Relaxed structures: Pm-3m BaMoO3(100) on P-62m CaP(10-10)

8 cells of BaMoO3(100) on 3 of CaP(10-10), with [011] along [0001]; the film is strained by +0.4% and +0.1% in the plane and +0.0% along its normal. The learned potential PET-MAD placed the film on the substrate, for up to three pairs of terminations. DFT then relaxed up to 6 Å on each side of the interface, with the rest of the substrate held and the rest of the film rigid, and the same atoms of each slab alone.

The interface (24 Ba, 72 Ca, 24 Mo, 72 O and 72 P atoms), relaxed in r2SCAN+rVV10:
264
Lattice="5.7042 0 0 0 22.8779 0 0 0 50.4" pbc="T T F"
Ca 2.852 5.466 7.125
Ca 2.852 13.092 7.125
Ca 2.852 20.718 7.125
P 1.105 7.566 7.159
P 4.591 7.575 7.158
P 1.105 15.192 7.159
P 4.591 15.201 7.158
P 1.105 22.818 7.159
P 4.591 22.827 7.158
Ca 0.001 2.434 7.401
Ca 0.001 10.06 7.401
Ca 0.001 17.686 7.401
P 1.726 3.79 9.245
P 3.979 3.786 9.242
P 1.726 11.416 9.245
P 3.979 11.412 9.242
P 1.726 19.042 9.245
P 3.979 19.038 9.242
Ca 2.852 1.046 9.293
Ca 2.852 8.672 9.293
Ca 2.852 16.298 9.293
Ca 5.702 6.144 9.361
Ca 5.702 13.77 9.361
Ca 5.702 21.396 9.361
Ca 0 2.622 11.355
Ca 0 10.248 11.355
Ca 0 17.874 11.355
P 1.147 0 11.505
P 4.557 0 11.505
P 1.147 7.626 11.505
P 4.557 7.626 11.505
P 1.147 15.252 11.505
P 4.557 15.252 11.505
Ca 2.852 5.176 11.665
Ca 2.852 12.802 11.665
Ca 2.852 20.428 11.665
Ca 2.852 1.363 13.547
Ca 2.852 8.989 13.547
Ca 2.852 16.615 13.547
P 1.147 3.813 13.707
P 4.557 3.813 13.707
P 1.147 11.439 13.707
P 4.557 11.439 13.707
P 1.147 19.065 13.707
P 4.557 19.065 13.707
Ca 0 6.451 13.873
Ca 0 14.077 13.873
Ca 0 21.703 13.873
P 1.734 0 15.908
P 3.97 0 15.908
Ca 0 2.349 15.908
Ca 2.852 4.9 15.908
P 1.734 7.626 15.908
P 3.97 7.626 15.908
Ca 0 9.975 15.908
Ca 2.852 12.526 15.908
P 1.734 15.252 15.908
P 3.97 15.252 15.908
Ca 0 17.601 15.908
Ca 2.852 20.152 15.908
Ca 0 6.451 17.943
Ca 0 14.077 17.943
Ca 0 21.703 17.943
P 1.147 3.813 18.109
P 4.557 3.813 18.109
P 1.147 11.439 18.109
P 4.557 11.439 18.109
P 1.147 19.065 18.109
P 4.557 19.065 18.109
Ca 2.852 1.363 18.269
Ca 2.852 8.989 18.269
Ca 2.852 16.615 18.269
Ca 2.852 5.176 20.151
Ca 2.852 12.802 20.151
Ca 2.852 20.428 20.151
P 1.147 0 20.311
P 4.557 0 20.311
P 1.147 7.626 20.311
P 4.557 7.626 20.311
P 1.147 15.252 20.311
P 4.557 15.252 20.311
Ca 0 2.638 20.478
Ca 0 10.264 20.478
Ca 0 17.89 20.478
Ca 2.852 1.087 22.512
P 1.734 3.813 22.512
P 3.97 3.813 22.512
Ca 0 6.162 22.512
Ca 2.852 8.713 22.512
P 1.734 11.439 22.512
P 3.97 11.439 22.512
Ca 0 13.788 22.512
Ca 2.852 16.339 22.512
P 1.734 19.065 22.512
P 3.97 19.065 22.512
Ca 0 21.414 22.512
Ca 0 2.638 24.547
Ca 0 10.264 24.547
Ca 0 17.89 24.547
P 1.147 0 24.714
P 4.557 0 24.714
P 1.147 7.626 24.714
P 4.557 7.626 24.714
P 1.147 15.252 24.714
P 4.557 15.252 24.714
Ca 2.852 5.176 24.873
Ca 2.852 12.802 24.873
Ca 2.852 20.428 24.873
Ca 2.855 1.393 26.506
Ca 2.784 9.072 26.555
Ca 2.914 16.759 26.659
P 1.215 19.049 26.724
P 4.547 11.452 26.806
P 4.621 19.154 26.848
P 1.097 3.776 26.881
P 4.518 3.824 26.88
P 1.109 11.446 26.863
Ca 5.687 14.103 27.085
Ca 0.022 6.375 27.204
Ca 0.328 21.194 28.259
Ca 5.611 1.93 28.788
Ca 5.624 9.751 28.823
Ca 0.136 17.723 28.833
P 2.258 7.571 28.897
Ca 2.871 12.511 28.855
Ca 2.668 4.655 29.141
P 1.675 15.211 29.131
P 3.874 15.343 29.153
P 2.85 0.869 29.316
P 4.315 22.478 30.489
P 1.128 8.233 30.743
P 1.201 13.724 30.729
P 1.183 19.635 30.67
P 4.081 10.954 30.787
P 4.233 16.795 30.794
P 4.891 4.949 30.917
P 0.83 3.365 30.957
Ca 4.019 19.628 31.537
Ca 4.048 8.055 31.627
Ca 1.335 22.498 31.602
Ca 3.889 2.364 31.751
Ca 1.274 11 31.846
Ca 4.143 13.849 31.753
Ca 1.347 16.729 31.763
O 2.601 0.988 33.111
O 2.749 6.7 33.148
Mo 1.275 8.06 33.126
Mo 1.218 19.623 33.128
O 2.693 21.031 33.142
Mo 4.124 22.463 33.121
O 5.486 1.074 33.179
Mo 1.157 2.553 33.206
Mo 4.148 5.248 33.197
Mo 4.13 10.988 33.243
Mo 4.141 16.701 33.243
O 2.676 18.17 33.219
O 5.551 18.179 33.235
O 5.552 21.046 33.191
O 2.732 3.814 33.335
O 5.529 6.762 33.314
O 2.685 9.531 33.279
O 5.538 9.575 33.258
O 2.709 12.431 33.283
O 5.536 12.426 33.283
Mo 1.274 13.892 33.255
O 2.705 15.298 33.295
O 5.558 15.296 33.314
O 5.476 3.869 33.533
Ba 1.289 5.323 35.237
Ba 4.079 2.409 35.334
O 1.27 8.143 35.337
Ba 4.12 8.14 35.293
Ba 1.261 10.976 35.335
O 4.112 11.004 35.339
O 1.268 13.845 35.342
Ba 4.12 13.865 35.343
Ba 1.271 16.769 35.329
O 4.121 16.778 35.334
O 1.27 19.611 35.313
Ba 4.102 19.613 35.259
Ba 1.264 22.473 35.257
O 4.106 22.457 35.288
O 1.291 2.37 35.359
O 4.061 5.361 35.37
O 2.682 0.996 37.336
O 5.537 1.001 37.322
Mo 1.257 2.436 37.319
O 2.686 3.866 37.326
O 5.537 3.867 37.307
Mo 4.116 5.3 37.322
O 2.69 6.73 37.349
O 5.545 6.723 37.331
Mo 1.265 8.145 37.322
O 2.683 9.581 37.327
O 5.539 9.577 37.323
Mo 4.108 11.01 37.322
O 2.687 12.44 37.328
O 5.54 12.442 37.325
Mo 1.265 13.872 37.321
O 2.691 15.311 37.312
O 5.545 15.31 37.316
Mo 4.116 16.749 37.318
O 2.686 18.18 37.318
O 5.54 18.178 37.316
Mo 1.262 19.609 37.303
O 2.687 21.03 37.305
O 5.54 21.029 37.3
Mo 4.113 22.452 37.306
O 1.262 2.438 39.307
Ba 4.111 2.435 39.302
Ba 1.259 5.295 39.302
O 4.114 5.298 39.307
O 1.262 8.158 39.307
Ba 4.111 8.155 39.302
Ba 1.259 11.014 39.302
O 4.114 11.017 39.307
O 1.262 13.877 39.307
Ba 4.111 13.874 39.302
Ba 1.259 16.734 39.302
O 4.114 16.737 39.307
O 1.262 19.597 39.307
Ba 4.111 19.594 39.302
Ba 1.259 22.453 39.302
O 4.114 22.456 39.307
Mo 1.26 2.436 41.339
Mo 4.112 5.296 41.339
Mo 1.26 8.155 41.339
Mo 4.112 11.015 41.339
Mo 1.26 13.875 41.339
Mo 4.112 16.735 41.339
Mo 1.26 19.594 41.339
Mo 4.112 22.454 41.339
O 2.688 1.006 41.356
O 5.54 1.006 41.356
O 2.688 3.865 41.356
O 5.54 3.866 41.356
O 2.688 6.726 41.356
O 5.54 6.725 41.356
O 2.688 9.585 41.356
O 5.54 9.585 41.356
O 2.688 12.445 41.356
O 5.54 12.444 41.356
O 2.688 15.304 41.356
O 5.54 15.305 41.356
O 2.688 18.165 41.356
O 5.54 18.164 41.356
O 2.688 21.024 41.356
O 5.54 21.024 41.356
O 1.261 2.432 43.345
Ba 4.115 2.437 43.259
Ba 1.263 5.297 43.259
O 4.113 5.292 43.345
O 1.261 8.152 43.345
Ba 4.115 8.157 43.259
Ba 1.263 11.016 43.259
O 4.113 11.012 43.345
O 1.261 13.871 43.345
Ba 4.115 13.876 43.259
Ba 1.263 16.736 43.259
O 4.113 16.731 43.345
O 1.261 19.591 43.345
Ba 4.115 19.596 43.259
Ba 1.263 22.455 43.259
O 4.113 22.451 43.345

The strained slab of Pm-3m BaMoO3(100) alone (24 Ba, 24 Mo and 72 O atoms), relaxed in r2SCAN+rVV10:
120
Lattice="5.7042 0 0 0 22.8779 0 0 0 24" pbc="T T F"
O 2.675 1 7.001
O 5.527 1.001 7.002
O 2.676 3.861 7.001
O 5.527 3.86 7.001
O 2.675 6.72 7.001
O 5.528 6.721 7.001
O 2.676 9.581 7.001
O 5.527 9.58 7.001
O 2.675 12.439 7.001
O 5.528 12.44 7.001
O 2.676 15.3 7.002
O 5.527 15.299 7.001
O 2.675 18.159 7.001
O 5.528 18.16 7.001
O 2.675 21.019 7.001
O 5.527 21.019 7.001
Mo 1.248 2.43 7.076
Mo 4.1 5.29 7.076
Mo 1.248 8.149 7.076
Mo 4.1 11.009 7.076
Mo 1.248 13.869 7.076
Mo 4.1 16.728 7.076
Mo 1.248 19.588 7.076
Mo 4.1 22.448 7.076
Ba 4.101 2.431 8.929
Ba 1.249 5.29 8.929
Ba 4.101 8.15 8.929
Ba 1.249 11.01 8.929
Ba 4.101 13.869 8.929
Ba 1.249 16.729 8.929
Ba 4.101 19.589 8.929
Ba 1.249 22.449 8.929
O 1.25 2.431 9.02
O 4.102 5.291 9.02
O 1.25 8.15 9.02
O 4.102 11.01 9.019
O 1.25 13.87 9.019
O 4.102 16.73 9.02
O 1.25 19.589 9.02
O 4.102 22.449 9.02
O 2.675 1 11.01
O 5.528 1.001 11.01
Mo 1.249 2.43 11.022
O 2.675 3.86 11.01
O 5.527 3.86 11.01
Mo 4.101 5.29 11.021
O 2.675 6.72 11.01
O 5.528 6.72 11.01
Mo 1.249 8.15 11.022
O 2.675 9.58 11.01
O 5.527 9.579 11.01
Mo 4.101 11.01 11.022
O 2.675 12.439 11.01
O 5.528 12.44 11.01
Mo 1.249 13.869 11.021
O 2.675 15.299 11.01
O 5.527 15.299 11.01
Mo 4.101 16.729 11.022
O 2.675 18.159 11.01
O 5.528 18.159 11.01
Mo 1.249 19.589 11.022
O 2.675 21.019 11.01
O 5.527 21.018 11.01
Mo 4.101 22.449 11.022
O 1.251 2.432 12.994
Ba 4.099 2.429 12.989
Ba 1.247 5.288 12.989
O 4.103 5.292 12.994
Ba 4.099 8.148 12.989
O 1.251 8.151 12.994
Ba 1.247 11.008 12.989
O 4.103 11.011 12.994
O 1.251 13.871 12.994
Ba 4.099 13.868 12.989
Ba 1.247 16.727 12.989
O 4.103 16.73 12.994
O 1.251 19.59 12.994
Ba 4.099 19.587 12.989
Ba 1.247 22.447 12.989
O 4.103 22.45 12.994
O 2.676 1 15.043
O 5.528 0.999 15.043
Mo 1.248 2.429 15.026
O 2.676 3.859 15.043
O 5.528 3.859 15.043
Mo 4.1 5.289 15.026
O 2.676 6.719 15.043
O 5.528 6.718 15.043
Mo 1.248 8.149 15.026
O 2.676 9.578 15.043
O 5.528 9.579 15.043
Mo 4.1 11.009 15.026
O 2.676 12.439 15.043
O 5.528 12.438 15.043
Mo 1.248 13.868 15.026
O 2.676 15.298 15.043
O 5.528 15.298 15.043
Mo 4.1 16.728 15.026
O 2.676 18.158 15.043
O 5.528 18.157 15.043
Mo 1.248 19.588 15.026
O 2.676 21.017 15.043
O 5.528 21.018 15.043
Mo 4.1 22.448 15.026
Ba 4.103 2.431 16.946
Ba 1.251 5.29 16.946
Ba 4.103 8.15 16.946
Ba 1.251 11.01 16.946
Ba 4.103 13.87 16.946
Ba 1.251 16.73 16.946
Ba 4.103 19.589 16.946
Ba 1.251 22.449 16.946
O 1.249 2.426 17.032
O 4.101 5.286 17.032
O 1.249 8.145 17.032
O 4.101 11.005 17.032
O 1.249 13.865 17.032
O 4.101 16.725 17.032
O 1.249 19.584 17.032
O 4.101 22.444 17.032
